Relaxed surfaces of MgPtSi (Pnma)

Miller indices refer to the conventional cell with roughly a = 6.4 Å, b = 4.1 Å, c = 7.3 Å. A slab's termination, or an adsorbate's site, needn't be the most stable one. Unless it was free, the lattice is the bulk crystal's, which may come from another functional.

A (101) slab (8 Mg, 8 Pt and 8 Si atoms), relaxed in RPBE:
24
Lattice="4.0613 0 0 0 9.9766 0 0 0 22.7599" pbc="T T F"
Mg 3.046 2.308 7.316
Pt 1.015 0.289 7.445
Mg 1.015 7.462 7.54
Si 3.046 5.258 7.81
Pt 1.015 4.064 8.339
Si 3.046 9.464 8.372
Si 1.015 1.811 9.374
Pt 3.046 7.205 9.365
Si 1.015 5.909 10.09
Mg 3.046 3.762 10.413
Pt 3.046 0.944 10.493
Mg 1.015 8.908 10.591
Mg 3.046 6.757 12.169
Mg 1.015 1.926 12.347
Pt 1.015 4.744 12.267
Si 3.046 9.756 12.67
Si 3.046 3.877 13.386
Pt 1.015 8.46 13.395
Pt 3.046 1.625 14.421
Si 1.015 6.201 14.388
Si 1.015 0.431 14.95
Mg 3.046 8.203 15.22
Pt 3.046 5.399 15.315
Mg 1.015 3.38 15.444

A (101) slab with H added as an adsorbate (1 H, 16 Mg, 16 Pt and 16 Si atoms), relaxed in RPBE with the first 28 atoms held:
49
Lattice="8.1227 0 0 0 9.9766 0 0 0 22.7599" pbc="T T F"
Mg 3.046 2.308 6.066
Mg 7.107 2.308 6.066
Pt 1.015 0.289 6.195
Pt 5.077 0.289 6.195
Mg 1.015 7.462 6.29
Mg 5.077 7.462 6.29
Si 3.046 5.258 6.56
Si 7.107 5.258 6.56
Pt 1.015 4.064 7.089
Pt 5.077 4.064 7.089
Si 3.046 9.464 7.122
Si 7.107 9.464 7.122
Si 1.015 1.811 8.124
Si 5.077 1.811 8.124
Pt 3.046 7.205 8.115
Pt 7.107 7.205 8.115
Si 1.015 5.909 8.84
Si 5.077 5.909 8.84
Pt 3.046 0.944 9.243
Pt 7.107 0.944 9.243
Mg 3.046 3.762 9.163
Mg 7.107 3.762 9.163
Mg 1.015 8.908 9.341
Mg 5.077 8.908 9.341
Mg 3.046 6.757 10.919
Mg 7.107 6.757 10.919
Pt 1.015 4.744 11.017
Pt 5.077 4.744 11.017
Mg 1.044 1.934 11.106
Mg 5.048 1.934 11.106
Si 3.046 9.73 11.419
Si 7.107 9.744 11.429
Si 7.107 3.881 12.119
Pt 1.022 8.424 12.169
Pt 5.07 8.424 12.169
Si 3.046 3.956 12.252
Pt 7.107 1.635 13.145
Si 1.003 6.153 13.103
Si 5.089 6.153 13.103
Pt 3.046 1.608 13.189
Si 1.002 0.423 13.68
Si 5.09 0.423 13.68
Mg 7.107 8.162 13.971
Pt 7.107 5.362 14.065
Mg 3.046 8.299 14.076
Mg 1.041 3.383 14.204
Mg 5.051 3.383 14.204
Pt 3.046 5.563 14.172
H 3.046 6.738 15.44

A (101) slab with H added as an adsorbate (1 H, 16 Mg, 16 Pt and 16 Si atoms), relaxed in RPBE with the first 28 atoms held:
49
Lattice="8.1227 0 0 0 9.9766 0 0 0 22.7599" pbc="T T F"
Mg 3.046 2.308 6.066
Mg 7.107 2.308 6.066
Pt 1.015 0.289 6.195
Pt 5.077 0.289 6.195
Mg 1.015 7.462 6.29
Mg 5.077 7.462 6.29
Si 3.046 5.258 6.56
Si 7.107 5.258 6.56
Pt 1.015 4.064 7.089
Pt 5.077 4.064 7.089
Si 3.046 9.464 7.122
Si 7.107 9.464 7.122
Si 1.015 1.811 8.124
Si 5.077 1.811 8.124
Pt 3.046 7.205 8.115
Pt 7.107 7.205 8.115
Si 1.015 5.909 8.84
Si 5.077 5.909 8.84
Pt 3.046 0.944 9.243
Pt 7.107 0.944 9.243
Mg 3.046 3.762 9.163
Mg 7.107 3.762 9.163
Mg 1.015 8.908 9.341
Mg 5.077 8.908 9.341
Mg 3.046 6.757 10.919
Mg 7.107 6.757 10.919
Pt 1.015 4.744 11.017
Pt 5.077 4.744 11.017
Mg 1.015 1.886 11.103
Mg 5.077 1.915 11.094
Si 3.056 9.73 11.396
Si 7.098 9.73 11.396
Si 3.049 3.858 12.114
Si 7.105 3.858 12.114
Pt 5.077 8.44 12.105
Pt 1.015 8.561 12.232
Si 5.077 6.197 13.145
Pt 3.03 1.587 13.16
Pt 7.123 1.587 13.16
Si 1.015 6.275 13.173
Si 5.077 0.437 13.675
Si 1.015 0.461 13.957
Pt 3.038 5.392 14.03
Pt 7.115 5.392 14.03
Mg 3.09 8.205 13.957
Mg 7.063 8.205 13.957
Mg 1.015 3.4 14.173
Mg 5.077 3.363 14.152
H 1.015 9.913 15.401

A (101) slab with H added as an adsorbate (1 H, 16 Mg, 16 Pt and 16 Si atoms), relaxed in RPBE with the first 28 atoms held:
49
Lattice="8.1227 0 0 0 9.9766 0 0 0 22.7599" pbc="T T F"
Mg 3.046 2.308 6.066
Mg 7.107 2.308 6.066
Pt 1.015 0.289 6.195
Pt 5.077 0.289 6.195
Mg 1.015 7.462 6.29
Mg 5.077 7.462 6.29
Si 3.046 5.258 6.56
Si 7.107 5.258 6.56
Pt 1.015 4.064 7.089
Pt 5.077 4.064 7.089
Si 3.046 9.464 7.122
Si 7.107 9.464 7.122
Si 1.015 1.811 8.124
Si 5.077 1.811 8.124
Pt 3.046 7.205 8.115
Pt 7.107 7.205 8.115
Si 1.015 5.909 8.84
Si 5.077 5.909 8.84
Pt 3.046 0.944 9.243
Pt 7.107 0.944 9.243
Mg 3.046 3.762 9.163
Mg 7.107 3.762 9.163
Mg 1.015 8.908 9.341
Mg 5.077 8.908 9.341
Mg 3.046 6.757 10.919
Mg 7.107 6.757 10.919
Pt 1.015 4.744 11.017
Pt 5.077 4.744 11.017
Mg 1.015 1.913 11.093
Mg 5.08 1.92 11.085
Si 3.043 9.745 11.414
Si 7.096 9.742 11.412
Si 3.05 3.907 12.136
Si 7.107 3.856 12.108
Pt 1.014 8.475 12.152
Pt 5.042 8.453 12.162
Pt 3.063 1.637 13.12
Si 1.041 6.205 13.127
Si 4.939 6.177 13.141
Pt 7.121 1.619 13.179
Si 1.046 0.447 13.709
Si 5.077 0.435 13.694
Pt 7.054 5.434 13.956
Mg 3.022 8.126 13.979
Mg 7.089 8.213 13.955
Mg 0.989 3.369 14.245
Mg 5.097 3.368 14.21
Pt 3 5.268 14.232
H 2.246 4.428 15.52

A (101) slab with CO added as an adsorbate (1 C, 16 Mg, 1 O, 16 Pt and 16 Si atoms), relaxed in RPBE with the first 28 atoms held:
50
Lattice="8.1227 0 0 0 9.9766 0 0 0 22.7599" pbc="T T F"
Mg 3.046 2.308 6.066
Mg 7.107 2.308 6.066
Pt 1.015 0.289 6.195
Pt 5.077 0.289 6.195
Mg 1.015 7.462 6.29
Mg 5.077 7.462 6.29
Si 3.046 5.258 6.56
Si 7.107 5.258 6.56
Pt 1.015 4.064 7.089
Pt 5.077 4.064 7.089
Si 3.046 9.464 7.122
Si 7.107 9.464 7.122
Si 1.015 1.811 8.124
Si 5.077 1.811 8.124
Pt 3.046 7.205 8.115
Pt 7.107 7.205 8.115
Si 1.015 5.909 8.84
Si 5.077 5.909 8.84
Pt 3.046 0.944 9.243
Pt 7.107 0.944 9.243
Mg 3.046 3.762 9.163
Mg 7.107 3.762 9.163
Mg 1.015 8.908 9.341
Mg 5.077 8.908 9.341
Mg 3.046 6.757 10.919
Mg 7.107 6.757 10.919
Pt 1.015 4.744 11.017
Pt 5.077 4.744 11.017
Mg 1.035 1.943 11.085
Mg 5.057 1.943 11.085
Si 7.107 9.701 11.408
Si 3.046 9.777 11.459
Si 7.107 3.838 12.075
Pt 1.052 8.392 12.182
Pt 5.04 8.392 12.182
Si 3.046 4.03 12.272
Pt 7.107 1.584 13.128
Pt 3.046 1.691 13.15
Si 1.12 6.104 13.156
Si 4.972 6.104 13.156
Si 1.043 0.413 13.646
Si 5.049 0.413 13.646
Mg 7.107 8.142 13.939
Pt 7.107 5.371 13.953
Mg 3.046 8.08 14
Mg 0.957 3.338 14.221
Mg 5.135 3.338 14.221
Pt 3.046 5.261 14.496
C 3.046 5.339 16.427
O 3.046 5.407 17.59

A (101) slab with CO added as an adsorbate (1 C, 16 Mg, 1 O, 16 Pt and 16 Si atoms), relaxed in RPBE with the first 28 atoms held:
50
Lattice="8.1227 0 0 0 9.9766 0 0 0 22.7599" pbc="T T F"
Mg 3.046 2.308 6.066
Mg 7.107 2.308 6.066
Pt 1.015 0.289 6.195
Pt 5.077 0.289 6.195
Mg 1.015 7.462 6.29
Mg 5.077 7.462 6.29
Si 3.046 5.258 6.56
Si 7.107 5.258 6.56
Pt 1.015 4.064 7.089
Pt 5.077 4.064 7.089
Si 3.046 9.464 7.122
Si 7.107 9.464 7.122
Si 1.015 1.811 8.124
Si 5.077 1.811 8.124
Pt 3.046 7.205 8.115
Pt 7.107 7.205 8.115
Si 1.015 5.909 8.84
Si 5.077 5.909 8.84
Pt 3.046 0.944 9.243
Pt 7.107 0.944 9.243
Mg 3.046 3.762 9.163
Mg 7.107 3.762 9.163
Mg 1.015 8.908 9.341
Mg 5.077 8.908 9.341
Mg 3.046 6.757 10.919
Mg 7.107 6.757 10.919
Pt 1.015 4.744 11.017
Pt 5.077 4.744 11.017
Mg 1.031 1.946 11.079
Mg 5.061 1.946 11.079
Si 7.107 9.694 11.414
Si 3.046 9.759 11.439
Si 7.107 3.863 12.085
Pt 1.051 8.385 12.208
Pt 5.041 8.385 12.208
Si 3.046 3.991 12.25
Pt 7.107 1.606 13.11
Pt 3.046 1.666 13.149
Si 1.086 6.099 13.141
Si 5.006 6.099 13.141
Si 1.016 0.429 13.632
Si 5.076 0.429 13.632
Mg 7.107 8.119 13.949
Pt 7.107 5.352 14.007
Mg 3.046 8.351 14.085
Mg 0.968 3.325 14.22
Mg 5.124 3.325 14.22
Pt 3.046 5.308 14.394
C 3.046 6.52 15.918
O 3.046 7.69 16.21

A (101) slab (16 Mg, 16 Pt and 16 Si atoms), relaxed in RPBE with the first 28 atoms held:
48
Lattice="8.1227 0 0 0 9.9766 0 0 0 22.7599" pbc="T T F"
Mg 3.046 2.308 6.066
Mg 7.107 2.308 6.066
Pt 1.015 0.289 6.195
Pt 5.077 0.289 6.195
Mg 1.015 7.462 6.29
Mg 5.077 7.462 6.29
Si 3.046 5.258 6.56
Si 7.107 5.258 6.56
Pt 1.015 4.064 7.089
Pt 5.077 4.064 7.089
Si 3.046 9.464 7.122
Si 7.107 9.464 7.122
Si 1.015 1.811 8.124
Si 5.077 1.811 8.124
Pt 3.046 7.205 8.115
Pt 7.107 7.205 8.115
Si 1.015 5.909 8.84
Si 5.077 5.909 8.84
Pt 3.046 0.944 9.243
Pt 7.107 0.944 9.243
Mg 3.046 3.762 9.163
Mg 7.107 3.762 9.163
Mg 1.015 8.908 9.341
Mg 5.077 8.908 9.341
Mg 3.046 6.757 10.919
Mg 7.107 6.757 10.919
Pt 1.015 4.744 11.017
Pt 5.077 4.744 11.017
Mg 1.015 1.918 11.089
Mg 5.077 1.918 11.089
Si 3.046 9.744 11.418
Si 7.107 9.744 11.417
Si 3.046 3.884 12.128
Si 7.107 3.885 12.129
Pt 1.015 8.458 12.151
Pt 5.077 8.458 12.151
Pt 3.046 1.624 13.16
Pt 7.107 1.624 13.16
Si 1.015 6.192 13.151
Si 5.077 6.192 13.151
Si 1.015 0.44 13.697
Si 5.077 0.44 13.697
Mg 3.046 8.203 13.967
Mg 7.107 8.203 13.967
Pt 3.046 5.391 14.066
Pt 7.107 5.392 14.066
Mg 1.015 3.375 14.196
Mg 5.077 3.375 14.196
